Relaxed structures from a DFT study of the reaction Ti-O + NH3 → Ti-NH2 + H-O of one molecule with one Ti-O bond in amorphous TiO2

They can include metastable forms, forms that only their symmetry keeps from distorting, and reference structures, such as a clean host or a free molecule. Many lattices were held, and may come from another functional. Learned potentials proposed many of the starting structures, and made any amorphous part.

A cell of the film with the gas or its products, at a minimum along the reaction's path (3 H, 1 N, 72 O and 36 Ti atoms), relaxed in r2SCAN+rVV10:
112
Lattice="10.6624 0.0997 0.0212 0.0999 10.5433 0.1123 0.0217 0.1179 11.0755" pbc="T T T"
O 6.433 1.734 0.048
O 8.06 9.905 0.135
Ti 6.872 3.473 0.197
O 7.385 5.629 0.375
O 0.233 9.069 0.39
O 3.095 9.136 0.48
Ti 9.049 6.353 0.664
Ti 5.014 8.688 0.768
O 10.235 5.012 1.098
O 9.678 1.145 1.175
Ti 9.385 9.945 1.343
Ti 9.772 2.988 1.357
O 5.473 3.796 1.55
Ti 1.583 8.56 1.57
Ti 1.423 4.919 1.731
O 9.043 7.864 1.736
Ti 4.692 5.517 1.796
O 1.454 6.827 1.813
O 1.015 2.989 1.922
O 7.892 3.542 1.851
O 6.089 9.567 1.886
O 4.401 7.458 2.228
O 3.257 4.947 2.697
O 4.701 0.991 3.015
O 0.266 9.146 2.951
O 2.707 9.372 2.954
Ti 6.597 3.429 3.149
O 9.618 2.903 3.231
O 6.149 5.569 3.196
O 8.54 9.983 3.164
O 2.124 1.25 3.533
O 7.137 1.641 3.523
O 9.08 6.082 3.51
Ti 6.194 10.476 3.458
O 0.842 4.768 3.558
Ti 9.387 8.027 3.581
Ti 0.68 2.698 3.803
Ti 3.73 8.105 3.901
O 10.507 0.963 4.15
O 4.846 3.351 4.233
Ti 1.449 10.17 4.245
Ti 3.737 1.787 4.347
O 5.211 8.988 4.331
Ti 8.672 0.8 4.381
O 7.755 7.914 4.448
Ti 7.389 5.986 4.511
O 7.492 4.044 4.682
Ti 3.628 4.612 4.854
Ti 10.423 5.54 4.888
O 3.708 6.55 4.95
O 2.449 3.244 5.003
O 10.59 7.469 4.978
O 2.184 8.622 5.203
O 7.073 10.335 5.291
O 10.468 3.675 5.575
O 4.38 0.818 5.699
O 1.556 0.433 5.909
O 6.203 6.665 5.881
Ti 6.619 8.608 5.88
H 9.452 9.001 5.93
O 8.783 5.661 6.025
N 9.554 10.012 5.983
O 8.557 1.861 6.135
O 1.244 5.549 6.134
H 10.54 10.215 6.136
Ti 8.383 3.883 6.418
H 9.477 1.774 6.501
Ti 1.321 7.521 6.546
O 4.36 4.721 6.562
Ti 4.536 6.828 6.867
O 5.017 8.678 6.924
O 7.903 8.561 7.191
O 6.928 3.948 7.343
Ti 0.866 4.018 7.293
Ti 4.908 0.311 7.365
O 2.785 6.922 7.55
Ti 1.405 0.504 7.654
O 10.497 7.181 7.744
O 1.203 9.065 7.708
Ti 8.602 10.474 7.798
O 10.239 1.066 7.901
O 5.086 2.06 7.993
O 1.735 2.5 7.963
O 9.718 3.788 7.966
Ti 5.2 3.81 8.105
O 6.664 10.425 8.276
O 3.437 10.64 8.342
Ti 8.89 7.492 8.429
O 4.827 6.327 8.637
O 1.38 4.935 8.747
O 7.512 6.369 8.745
O 9.417 9.325 8.947
O 8.166 1.308 9.1
O 3.617 4.14 9.104
Ti 9.627 2.492 9.289
Ti 3.001 5.955 9.501
Ti 0.613 8.606 9.522
O 1.45 10.345 9.724
O 6.075 4.298 9.778
Ti 2.109 3.249 9.919
Ti 6.23 6.285 9.996
O 1.884 7.405 9.96
Ti 6.784 0.416 10.132
O 9.676 7.214 10.221
Ti 3.225 10.667 10.272
O 0.402 2.607 10.354
O 5.087 10.274 10.473
O 3.032 1.835 10.622
O 8.695 3.348 10.665
O 6.168 7.968 10.74
O 2.187 4.73 11.107
O 4.374 6.084 11.086

A cell of the film after the reaction (3 H, 1 N, 72 O and 36 Ti atoms), relaxed in r2SCAN+rVV10:
112
Lattice="10.6624 0.0997 0.0212 0.0999 10.5433 0.1123 0.0217 0.1179 11.0755" pbc="T T T"
O 6.432 1.727 0.054
Ti 6.887 3.465 0.197
O 7.401 5.625 0.363
O 0.237 9.048 0.396
O 3.093 9.12 0.482
Ti 9.056 6.349 0.665
Ti 5.015 8.679 0.767
O 9.678 1.128 1.15
O 10.226 4.993 1.106
Ti 9.379 9.929 1.324
Ti 9.741 2.963 1.374
O 5.48 3.796 1.551
Ti 1.583 8.539 1.575
Ti 1.407 4.899 1.738
O 9.029 7.869 1.74
Ti 4.673 5.5 1.789
O 1.439 6.801 1.817
O 0.966 2.955 1.945
O 7.903 3.561 1.859
O 6.099 9.55 1.877
O 4.393 7.44 2.215
O 3.241 4.927 2.704
O 4.686 0.957 3.034
O 0.277 9.119 2.962
O 2.718 9.355 2.951
Ti 6.597 3.441 3.156
O 6.141 5.582 3.193
O 8.548 10.025 3.16
O 9.562 2.773 3.279
Ti 6.207 10.468 3.447
O 2.144 1.243 3.543
O 7.1 1.655 3.495
O 9.09 6.083 3.511
O 0.81 4.725 3.567
Ti 9.394 8.014 3.583
Ti 0.675 2.659 3.816
Ti 3.743 8.081 3.896
O 10.561 0.927 4.135
O 4.844 3.339 4.24
Ti 1.482 10.141 4.249
Ti 8.715 0.863 4.327
O 5.215 8.962 4.322
Ti 3.745 1.77 4.366
O 7.763 7.919 4.438
Ti 7.379 5.983 4.505
O 7.499 4.063 4.677
Ti 3.621 4.597 4.866
Ti 10.417 5.535 4.899
O 2.438 3.229 5.028
O 3.719 6.53 4.953
O 10.586 7.466 4.999
O 2.201 8.598 5.205
O 7.058 10.328 5.255
O 10.427 3.639 5.585
O 4.404 0.805 5.72
O 1.578 0.416 5.916
O 6.212 6.665 5.881
Ti 6.641 8.615 5.873
H 9.491 9.099 5.901
O 8.789 5.659 6.03
N 9.558 10.113 5.976
H 7.212 1.797 6.079
O 8.187 1.845 6.112
O 1.242 5.524 6.13
H 10.536 10.361 6.105
Ti 8.436 3.88 6.447
O 4.369 4.707 6.565
Ti 1.324 7.511 6.554
Ti 4.551 6.82 6.862
O 5.033 8.678 6.932
O 7.95 8.577 7.151
Ti 0.882 3.984 7.281
O 6.953 3.958 7.341
Ti 4.904 0.26 7.38
O 2.794 6.906 7.547
Ti 1.397 0.493 7.66
O 1.207 9.05 7.703
O 10.517 7.167 7.771
Ti 8.651 10.522 7.797
O 10.235 1.063 7.941
O 5.125 2.045 7.97
O 1.75 2.476 7.96
O 9.735 3.801 7.985
Ti 5.218 3.794 8.105
O 6.686 10.422 8.259
Ti 8.894 7.509 8.414
O 3.428 10.638 8.351
O 4.832 6.311 8.632
O 1.408 4.909 8.733
O 7.506 6.397 8.735
O 9.428 9.324 8.944
O 8.148 1.337 9.097
O 3.639 4.114 9.117
Ti 9.642 2.476 9.28
Ti 3.008 5.937 9.484
Ti 0.613 8.578 9.52
O 1.449 10.318 9.726
O 6.1 4.289 9.774
Ti 2.119 3.233 9.924
Ti 6.236 6.275 9.993
O 1.89 7.379 9.96
Ti 6.781 0.418 10.119
O 9.677 7.21 10.223
O 0.414 2.593 10.344
Ti 3.218 10.651 10.279
O 5.087 10.262 10.456
O 3.032 1.816 10.638
O 8.707 3.325 10.687
O 6.161 7.953 10.743
O 2.179 4.698 11.124
O 4.371 6.06 11.077
O 8.08 10.015 11.191

A cell of the film with the gas or its products, at a minimum along the reaction's path (3 H, 1 N, 72 O and 36 Ti atoms), relaxed in r2SCAN+rVV10:
112
Lattice="10.4854 0.1051 0.0141 0.1136 10.9797 0.2415 0.0164 0.2388 10.7109" pbc="T T T"
Ti 5.472 0.402 0.175
O 7.167 3.661 0.18
O 5.919 7.759 0.273
O 10.308 3.37 0.353
O 0.276 6.851 0.537
O 4.744 3.261 0.601
Ti 2.52 10.707 0.6
O 3.75 1.013 0.895
O 2.358 4.086 0.891
Ti 7.383 8.944 0.948
Ti 3.957 5.075 1.037
O 3.515 6.796 1.304
O 6.55 1.33 1.356
Ti 9.826 10.937 1.503
Ti 4.659 8.219 1.619
O 0.193 9.006 1.576
O 5.696 9.892 1.816
Ti 6.502 3.277 1.88
O 3.008 9.28 1.941
O 1.228 0.174 2.01
O 9.488 1.546 2.033
O 8.159 10.348 2.016
O 10.485 5.171 2.064
O 8.219 7.7 2.163
Ti 9.799 3.321 2.268
O 5.389 4.856 2.338
Ti 10.049 6.938 2.33
O 8.112 3.769 2.637
O 5.536 7.409 2.975
Ti 1.465 9.312 2.967
Ti 6.695 0.295 3.064
O 6.059 2.252 3.415
O 1.067 7.405 3.442
O 2.98 5.082 3.529
H 9.181 9.356 3.508
Ti 1.773 1.301 3.735
O 3.366 2.021 3.732
O 0.581 2.782 3.656
O 8.923 6.24 3.838
Ti 4.793 5.747 3.904
Ti 7.368 7.467 3.939
N 9.984 9.859 3.878
O 6.985 9.322 4.137
O 8.008 0.679 4.238
H 9.575 10.74 4.221
O 5.261 0.181 4.469
O 2.056 10.38 4.5
Ti 2.007 6.128 4.569
H 10.38 9.347 4.686
Ti 4.891 2.115 4.827
O 3.674 7.033 4.819
O 0.434 5.114 4.877
O 6.371 6.126 4.871
O 4.973 4.147 5.135
O 8.459 7.785 5.494
O 1.487 1.434 5.587
Ti 0.52 3.334 5.706
Ti 9.311 6.016 5.722
Ti 6.191 9.833 5.796
O 6.655 1.939 5.95
O 9.39 2.57 5.886
O 0.723 8.72 5.977
Ti 8.432 1.08 6.054
O 5.354 8.373 6.083
O 2.199 3.673 6.386
Ti 1.52 10.464 6.36
Ti 6.035 4.92 6.46
O 7.929 5.052 6.511
O 10.156 10.943 6.481
O 4.258 1.879 6.614
O 2.191 6.399 6.609
Ti 3.783 7.522 6.741
Ti 9.543 8.897 6.667
O 7.851 9.975 6.693
O 2.971 9.168 6.848
O 10.286 4.735 7.13
O 9.81 7.055 7.233
O 5.068 6.144 7.363
Ti 2.539 2.251 7.471
Ti 5.958 1.626 7.632
O 2.412 0.259 7.653
O 5.426 10.665 7.675
O 6.013 3.591 7.811
O 7.716 0.872 7.927
Ti 0.955 6.083 8.001
O 0.737 2.263 8.1
Ti 8.686 4.833 8.367
Ti 3.885 9.989 8.397
O 9.692 9.432 8.465
O 4.268 8.109 8.614
O 7.013 8.338 8.553
Ti 7.893 9.964 8.806
O 8.791 3.166 8.89
O 1.163 7.684 8.882
O 3.369 2.963 8.968
O 7.027 5.601 8.99
Ti 5.842 7.115 9.145
O 1.757 5.165 9.349
O 5.706 1.901 9.531
O 9.809 5.704 9.492
Ti 10.259 2.276 9.625
Ti 5.86 3.996 9.722
Ti 0.242 8.678 10.048
O 4.806 5.618 10.114
O 9.597 0.67 10.219
O 1.531 9.941 10.168
O 4.09 10.437 10.212
O 6.838 10.492 10.26
O 1.597 1.61 10.488
O 8.764 9.015 10.524
Ti 3.028 2.784 10.724
Ti 0.612 5.243 10.796

A cell of the film with the gas or its products, at a minimum along the reaction's path (3 H, 1 N, 72 O and 36 Ti atoms), relaxed in r2SCAN+rVV10:
112
Lattice="10.4854 0.1051 0.0141 0.1136 10.9797 0.2415 0.0164 0.2388 10.7109" pbc="T T T"
Ti 2.961 2.492 0.077
O 7.136 3.61 0.135
Ti 5.468 0.361 0.155
O 10.282 3.524 0.234
O 5.95 7.765 0.257
O 0.294 7.014 0.507
O 4.692 3.24 0.631
Ti 2.484 10.629 0.837
O 2.309 4.069 0.87
Ti 7.429 8.993 0.942
O 3.729 0.943 0.957
Ti 3.915 5.042 1.101
O 3.537 6.809 1.196
O 6.531 1.32 1.304
Ti 9.928 10.883 1.351
Ti 4.649 8.203 1.612
O 9.636 1.557 1.746
Ti 6.529 3.295 1.848
O 5.728 9.893 1.768
O 10.504 5.226 1.996
O 8.249 10.38 1.974
O 8.176 7.683 2.117
Ti 9.86 3.351 2.18
O 3.044 9.224 2.16
O 5.498 4.892 2.257
Ti 10.137 7.068 2.332
O 0.111 8.916 2.298
O 1.305 11.022 2.496
O 8.171 3.717 2.605
Ti 6.628 0.365 3.029
O 5.533 7.415 2.972
O 3.128 5.03 3.327
O 5.99 2.289 3.351
O 1.335 7.195 3.414
Ti 1.619 9.204 3.429
O 0.535 2.751 3.611
H 9.642 9.131 3.642
Ti 1.837 1.369 3.731
O 3.372 2.203 3.717
Ti 4.897 5.723 3.86
O 9.115 6.489 3.869
Ti 7.379 7.507 3.933
O 6.843 9.374 4.098
O 7.932 0.842 4.157
H 9.775 10.637 4.239
H 8.342 9.867 4.267
N 9.338 9.734 4.402
O 5.235 0.263 4.485
Ti 2.115 5.942 4.507
O 2.475 10.583 4.569
Ti 4.878 2.192 4.829
O 0.456 5.042 4.835
O 6.52 6.033 4.762
O 3.75 6.888 4.822
O 4.994 4.173 5.141
O 0.928 8.939 5.366
O 1.503 1.51 5.591
O 8.248 7.754 5.626
Ti 0.511 3.354 5.722
Ti 9.364 6.084 5.718
Ti 6.118 9.882 5.8
O 6.653 2.033 5.939
O 9.379 2.607 5.916
Ti 8.382 1.139 6
O 5.302 8.391 6.022
Ti 9.632 9.025 6.295
Ti 1.618 10.539 6.287
O 2.19 3.715 6.421
Ti 6.091 4.929 6.468
O 10.249 10.97 6.451
O 4.246 1.914 6.623
O 7.961 5.173 6.618
O 2.285 6.352 6.589
O 7.842 10.056 6.583
Ti 3.812 7.503 6.748
O 10.233 7.262 6.796
O 2.931 9.142 6.901
O 10.297 4.833 7.145
O 5.143 6.157 7.335
Ti 2.517 2.265 7.492
Ti 5.941 1.644 7.631
O 2.413 0.259 7.688
O 5.395 10.673 7.667
O 5.999 3.619 7.832
O 7.684 0.892 7.871
Ti 1.038 6.111 7.95
O 0.743 2.275 8.136
O 9.656 9.356 8.261
Ti 8.687 4.896 8.423
Ti 3.865 9.962 8.41
O 7.012 8.356 8.518
O 4.296 8.087 8.599
Ti 7.917 9.952 8.704
O 1.309 7.811 8.761
O 8.8 3.211 8.853
O 3.278 2.948 9.034
O 7.035 5.623 9.072
Ti 5.866 7.136 9.21
O 1.814 5.315 9.368
O 9.856 5.957 9.371
O 5.599 1.873 9.501
Ti 10.224 2.291 9.644
Ti 5.788 4.009 9.725
Ti 0.179 8.628 9.84
O 9.472 0.71 10.076
O 4.783 5.598 10.132
O 6.816 10.48 10.197
O 3.872 10.289 10.279
O 8.821 9.088 10.486
O 1.514 1.556 10.672
O 1.064 9.967 10.719
Ti 0.609 5.363 10.769

A cell of the film after the reaction (3 H, 1 N, 72 O and 36 Ti atoms), relaxed in r2SCAN+rVV10:
112
Lattice="10.4854 0.1051 0.0141 0.1136 10.9797 0.2415 0.0164 0.2388 10.7109" pbc="T T T"
O 7.094 3.582 0.107
Ti 5.428 0.368 0.163
O 10.254 3.51 0.225
O 5.898 7.761 0.255
O 0.254 6.968 0.474
O 4.669 3.227 0.631
O 2.281 4.069 0.849
Ti 2.479 10.583 0.77
O 3.688 0.943 0.913
Ti 7.362 8.98 0.918
Ti 3.885 5.045 1.078
O 3.5 6.808 1.187
O 6.524 1.3 1.297
Ti 9.878 10.921 1.296
Ti 4.561 8.237 1.628
O 9.528 1.573 1.725
Ti 6.501 3.271 1.824
O 5.708 9.879 1.775
O 10.47 5.232 1.991
O 10.494 8.999 2.015
O 8.221 10.361 1.966
O 1.109 0.074 2.126
O 8.122 7.641 2.079
O 2.954 9.252 2.076
Ti 9.818 3.346 2.167
O 5.457 4.878 2.241
Ti 10.029 7.066 2.294
O 8.13 3.747 2.572
Ti 6.751 0.304 3.012
O 5.469 7.429 2.986
O 3.046 5.053 3.292
Ti 1.248 9.256 3.305
O 6.048 2.245 3.358
O 1.176 7.305 3.519
O 0.516 2.717 3.574
Ti 1.754 1.328 3.73
O 3.356 2.046 3.699
H 9.115 9.42 3.699
Ti 4.863 5.689 3.842
O 9.042 6.433 3.841
Ti 7.332 7.489 3.899
O 6.993 9.361 4.063
O 8.056 0.757 4.156
N 9.886 9.615 4.337
O 5.281 0.186 4.442
H 9.776 10.627 4.442
Ti 2.057 5.967 4.48
O 2.058 10.496 4.598
O 6.476 5.983 4.739
Ti 4.891 2.119 4.779
O 0.438 5.031 4.848
O 3.725 6.831 4.831
O 4.95 4.113 5.094
O 1.531 1.57 5.633
O 8.205 7.73 5.586
Ti 9.29 6.031 5.693
Ti 6.175 9.826 5.726
Ti 0.51 3.36 5.803
O 6.65 1.994 5.908
O 9.362 2.646 5.866
O 5.408 8.292 5.934
Ti 8.415 1.139 5.988
O 0.928 8.847 6.139
Ti 9.495 8.985 6.329
O 2.237 3.824 6.449
Ti 6.038 4.88 6.424
H 1.416 8.058 6.46
Ti 1.572 10.64 6.463
O 10.201 11.034 6.487
O 4.241 1.87 6.594
O 7.911 5.121 6.597
O 2.171 6.564 6.559
O 7.843 10.054 6.565
Ti 3.888 7.536 6.702
O 3.154 9.274 6.78
O 10.021 7.18 6.897
O 10.263 4.8 7.139
O 5.09 6.107 7.304
Ti 2.579 2.355 7.466
Ti 5.966 1.621 7.611
O 5.472 10.645 7.658
O 2.414 0.285 7.767
O 5.988 3.594 7.813
O 7.695 0.891 7.866
O 0.746 2.344 8.035
Ti 0.982 6.079 7.955
O 9.602 9.361 8.274
Ti 8.639 4.893 8.414
Ti 3.927 9.977 8.384
O 6.988 8.338 8.517
O 4.291 8.087 8.568
O 1.251 7.787 8.744
Ti 7.871 9.951 8.718
O 8.792 3.212 8.834
O 3.326 3.016 9.017
O 6.996 5.615 9.073
Ti 5.841 7.128 9.23
O 1.786 5.288 9.34
O 9.834 5.913 9.365
O 5.577 1.847 9.483
Ti 10.254 2.31 9.581
Ti 5.736 3.984 9.705
Ti 0.143 8.623 9.834
O 9.464 0.747 10.028
O 4.741 5.587 10.114
O 6.782 10.477 10.204
O 3.918 10.265 10.273
O 8.776 9.106 10.476
O 1.495 1.595 10.574
O 1.098 9.988 10.557
Ti 2.947 2.731 10.759
Ti 0.592 5.341 10.771

A cell of the film with the gas or its products, at a minimum along the reaction's path (3 H, 1 N, 72 O and 36 Ti atoms), relaxed in r2SCAN+rVV10:
112
Lattice="10.4854 0.1051 0.0141 0.1136 10.9797 0.2415 0.0164 0.2388 10.7109" pbc="T T T"
O 7.143 3.626 0.112
O 10.342 3.559 0.118
Ti 5.441 0.378 0.163
O 5.908 7.799 0.296
O 4.71 3.259 0.637
O 0.414 7.026 0.606
O 3.727 0.983 0.894
O 2.328 4.063 0.894
Ti 2.491 10.602 0.869
Ti 7.345 8.979 0.991
Ti 9.773 10.74 1.041
Ti 3.944 5.015 1.172
O 3.548 6.783 1.222
O 6.525 1.315 1.31
O 9.693 1.46 1.35
Ti 4.555 8.222 1.677
Ti 6.565 3.268 1.83
O 5.717 9.902 1.815
Ti 9.917 3.298 2.014
O 10.47 5.196 1.982
O 8.193 10.39 1.992
O 1.496 0.199 2.143
O 8.161 7.659 2.117
O 2.973 9.191 2.116
O 5.548 4.874 2.308
O 10.469 9.039 2.312
Ti 10.139 7.079 2.411
O 8.229 3.565 2.545
Ti 6.68 0.316 3.033
H 9.972 0.645 3.029
O 5.535 7.447 3.014
O 0.604 2.604 3.271
O 3.156 5.059 3.318
O 6.076 2.26 3.375
O 1.251 7.205 3.522
Ti 1.336 9.351 3.522
Ti 1.921 1.388 3.713
O 3.452 2.25 3.741
Ti 4.945 5.75 3.89
O 9.09 6.373 3.864
Ti 7.423 7.546 3.912
H 9.41 10.304 3.909
N 10.265 10.861 3.932
O 7.031 9.377 4.128
O 7.933 0.747 4.248
O 5.277 0.231 4.487
Ti 2.114 5.92 4.525
H 10.166 0.294 4.625
O 2.438 10.565 4.627
Ti 4.952 2.223 4.812
O 6.541 6.116 4.832
O 3.756 6.866 4.854
O 0.49 4.961 4.953
O 5.073 4.19 5.156
O 0.716 8.973 5.37
O 8.458 7.853 5.527
O 1.491 1.531 5.585
Ti 9.426 6.101 5.728
O 9.425 2.588 5.809
Ti 6.199 9.899 5.791
Ti 8.366 1.164 6.033
O 6.694 2.07 5.958
O 5.316 8.445 5.993
Ti 0.514 3.378 6.113
O 2.336 3.724 6.416
Ti 1.64 10.617 6.354
Ti 6.143 4.985 6.492
Ti 9.634 9.024 6.481
O 4.299 1.91 6.621
O 2.287 6.396 6.611
O 10.25 10.962 6.625
O 8.03 5.25 6.67
Ti 3.828 7.545 6.731
O 7.917 10.05 6.651
O 10.225 7.254 6.922
O 2.908 9.172 6.898
O 10.343 4.881 7.284
O 5.161 6.195 7.338
Ti 2.655 2.322 7.509
O 2.445 0.32 7.71
Ti 5.951 1.678 7.654
O 5.428 10.687 7.665
O 6.03 3.654 7.845
O 7.667 0.922 7.892
O 0.746 2.417 7.972
Ti 1.101 6.205 8.019
O 9.656 9.232 8.376
Ti 3.902 9.989 8.415
Ti 8.72 4.994 8.516
O 4.328 8.121 8.578
O 7.055 8.424 8.633
O 8.851 3.274 8.834
O 1.419 7.88 8.818
Ti 7.977 10.038 8.805
O 3.389 3.075 9.012
O 7.05 5.682 9.093
Ti 5.872 7.191 9.253
O 1.862 5.343 9.397
O 5.609 1.873 9.509
O 9.891 6.098 9.451
Ti 10.265 2.272 9.563
O 9.432 0.665 9.748
Ti 5.769 4.052 9.729
Ti 0.223 8.553 9.929
O 4.811 5.635 10.177
O 6.823 10.491 10.245
O 3.933 10.292 10.263
O 1.554 1.597 10.431
O 8.902 9.263 10.646
Ti 2.966 2.747 10.746
O 1.001 9.993 10.738
Ti 0.672 5.389 10.811

A cell of the film with the gas or its products, at a minimum along the reaction's path (3 H, 1 N, 72 O and 36 Ti atoms), relaxed in r2SCAN+rVV10:
112
Lattice="10.4854 0.1051 0.0141 0.1136 10.9797 0.2415 0.0164 0.2388 10.7109" pbc="T T T"
Ti 2.92 2.49 0.109
Ti 5.426 0.357 0.194
O 7.167 3.585 0.189
O 5.92 7.802 0.34
O 4.698 3.199 0.678
O 0.572 7.066 0.662
Ti 2.466 10.581 0.765
O 2.348 4.133 0.85
O 3.667 0.929 0.989
O 9.683 1.554 0.964
Ti 7.395 9 1.033
Ti 9.884 10.673 1.052
Ti 3.996 4.986 1.189
O 3.59 6.75 1.298
O 6.515 1.27 1.35
Ti 4.63 8.165 1.723
Ti 9.933 3.349 1.793
Ti 6.616 3.198 1.919
O 10.333 5.234 1.883
O 5.746 9.885 1.875
O 8.279 10.414 2.004
O 8.166 7.62 2.145
O 3.003 9.172 2.087
O 1.281 10.939 2.232
O 5.59 4.809 2.352
Ti 10.091 7.066 2.419
O 10.412 9.016 2.42
O 8.301 3.388 2.599
O 0.892 2.738 2.724
H 9.71 1.045 2.868
Ti 6.647 0.252 3.072
O 5.59 7.385 3.059
O 6.059 2.188 3.426
O 3.176 4.97 3.357
Ti 1.465 9.185 3.373
O 1.307 7.147 3.501
Ti 1.757 1.335 3.573
N 10.183 0.939 3.76
O 3.388 2.166 3.813
Ti 4.969 5.657 3.939
O 9.153 6.415 3.932
Ti 7.419 7.51 3.964
O 7.032 9.32 4.145
O 7.85 0.585 4.376
H 9.795 1.669 4.359
H 10.007 11.017 4.37
O 5.222 0.165 4.509
Ti 2.133 5.847 4.537
O 2.366 10.547 4.45
Ti 4.852 2.157 4.824
O 3.78 6.829 4.824
O 6.598 6.011 4.851
O 0.5 4.887 5.004
O 0.511 9.171 5.131
O 5.063 4.15 5.211
O 1.444 1.538 5.502
O 8.359 7.78 5.662
Ti 9.436 6.092 5.787
Ti 6.21 9.881 5.817
O 9.384 2.595 5.867
O 6.672 2.033 6.01
O 5.373 8.393 5.986
Ti 8.346 1.112 6.109
Ti 1.559 10.669 6.22
Ti 0.484 3.363 6.262
Ti 9.595 9.025 6.434
O 2.308 3.662 6.515
Ti 6.175 4.95 6.538
O 2.373 6.32 6.596
O 4.261 1.894 6.669
O 10.414 7.307 6.722
Ti 3.854 7.549 6.7
O 2.899 9.146 6.749
O 7.897 10.028 6.744
O 10.209 10.966 6.653
O 8.057 5.264 6.814
O 10.357 4.927 7.377
O 5.239 6.19 7.37
O 2.372 0.273 7.631
Ti 2.619 2.264 7.602
O 5.378 10.665 7.647
Ti 5.904 1.68 7.663
O 7.639 0.91 7.947
O 6.013 3.639 7.912
O 0.706 2.373 8.02
Ti 1.166 6.249 7.99
O 9.647 9.128 8.345
Ti 3.847 9.965 8.346
O 4.331 8.123 8.541
Ti 8.774 5.016 8.643
O 7.073 8.434 8.718
O 8.798 3.238 8.835
O 1.502 7.929 8.759
Ti 8.07 10.098 8.874
O 3.367 3.027 9.089
O 7.122 5.681 9.2
Ti 5.917 7.212 9.25
O 1.934 5.393 9.35
O 9.973 6.328 9.426
O 5.606 1.839 9.555
Ti 10.136 2.2 9.612
O 9.42 0.504 9.66
Ti 5.796 4.007 9.801
Ti 0.22 8.435 9.87
O 4.851 5.598 10.223
O 3.907 10.33 10.198
O 6.844 10.479 10.297
O 1.571 1.526 10.421
O 10.382 3.939 10.639
O 8.95 9.216 10.697
O 0.997 9.903 10.681
Ti 0.774 5.485 10.777

A cell of the film with the gas or its products, at a minimum along the reaction's path (3 H, 1 N, 72 O and 36 Ti atoms), relaxed in r2SCAN+rVV10:
112
Lattice="10.4854 0.1051 0.0141 0.1136 10.9797 0.2415 0.0164 0.2388 10.7109" pbc="T T T"
Ti 5.435 0.341 0.138
O 7.115 3.564 0.092
O 5.904 7.751 0.3
O 4.698 3.211 0.628
O 0.466 7.029 0.645
O 3.722 0.941 0.82
Ti 2.503 10.521 0.824
O 2.293 4.014 0.893
Ti 7.326 8.936 0.987
Ti 3.917 4.986 1.125
Ti 9.758 10.691 1.062
O 9.716 1.476 1.228
O 3.531 6.744 1.233
O 6.497 1.273 1.309
Ti 4.553 8.187 1.679
Ti 6.461 3.215 1.791
O 5.712 9.855 1.799
Ti 9.825 3.333 1.912
O 10.428 5.179 1.968
O 8.181 10.379 1.974
O 1.569 0.235 2.083
O 8.144 7.641 2.131
O 2.959 9.162 2.08
O 5.487 4.837 2.292
O 10.429 9.046 2.334
Ti 10.129 7.087 2.434
O 8.188 3.56 2.468
Ti 6.718 0.278 3.039
H 9.983 0.566 2.994
O 5.52 7.41 3.019
O 6.096 2.242 3.376
O 0.405 2.635 3.385
O 3.105 5.016 3.357
O 1.206 7.18 3.543
Ti 1.295 9.369 3.546
Ti 1.84 1.193 3.743
O 3.387 2.166 3.757
Ti 4.903 5.705 3.89
O 9.078 6.355 3.877
Ti 7.405 7.52 3.924
N 0.127 10.973 3.96
H 10.221 2.616 4.134
O 7.016 9.355 4.12
O 8.015 0.7 4.217
O 5.31 0.215 4.477
Ti 2.079 5.896 4.55
O 2.565 10.505 4.644
H 9.95 10.897 4.706
Ti 4.889 2.182 4.759
O 6.534 6.056 4.815
O 3.739 6.843 4.848
O 0.475 4.954 5.032
O 5.049 4.151 5.144
O 0.718 8.994 5.362
O 1.524 1.468 5.644
O 8.421 7.82 5.555
O 9.494 2.577 5.669
Ti 9.411 6.087 5.742
Ti 6.197 9.868 5.792
O 6.74 2.044 5.942
Ti 8.411 1.149 5.99
O 5.341 8.393 5.981
Ti 0.514 3.381 6.307
Ti 1.62 10.599 6.346
O 2.324 3.67 6.44
Ti 6.147 4.946 6.467
Ti 9.614 9.013 6.479
O 4.308 1.872 6.599
O 2.31 6.356 6.639
O 7.908 10.033 6.638
O 8.037 5.224 6.716
Ti 3.845 7.515 6.718
O 10.226 10.926 6.668
O 10.267 7.254 6.874
O 2.928 9.139 6.885
O 5.189 6.16 7.329
O 10.345 4.896 7.384
Ti 2.68 2.232 7.503
Ti 5.982 1.651 7.617
O 5.432 10.656 7.647
O 2.432 0.266 7.74
O 6.023 3.618 7.828
O 7.693 0.895 7.873
O 0.727 2.389 8
Ti 1.116 6.245 8.038
O 9.629 9.168 8.376
Ti 3.911 9.94 8.394
Ti 8.722 4.981 8.575
O 4.333 8.079 8.568
O 7.054 8.4 8.639
O 8.831 3.232 8.798
O 1.434 7.911 8.819
Ti 7.999 10.05 8.81
O 3.393 3.023 9
O 7.051 5.645 9.124
Ti 5.893 7.174 9.237
O 1.868 5.364 9.416
O 5.624 1.827 9.481
O 9.886 6.184 9.47
Ti 10.201 2.214 9.608
O 9.381 0.591 9.732
Ti 5.745 4.003 9.703
Ti 0.197 8.508 9.94
O 4.781 5.585 10.154
O 6.821 10.448 10.233
O 3.941 10.229 10.25
O 1.518 1.583 10.388
Ti 2.929 2.696 10.728
O 8.9 9.222 10.664
O 0.969 9.963 10.74
O 10.286 3.846 10.759
Ti 0.667 5.412 10.808
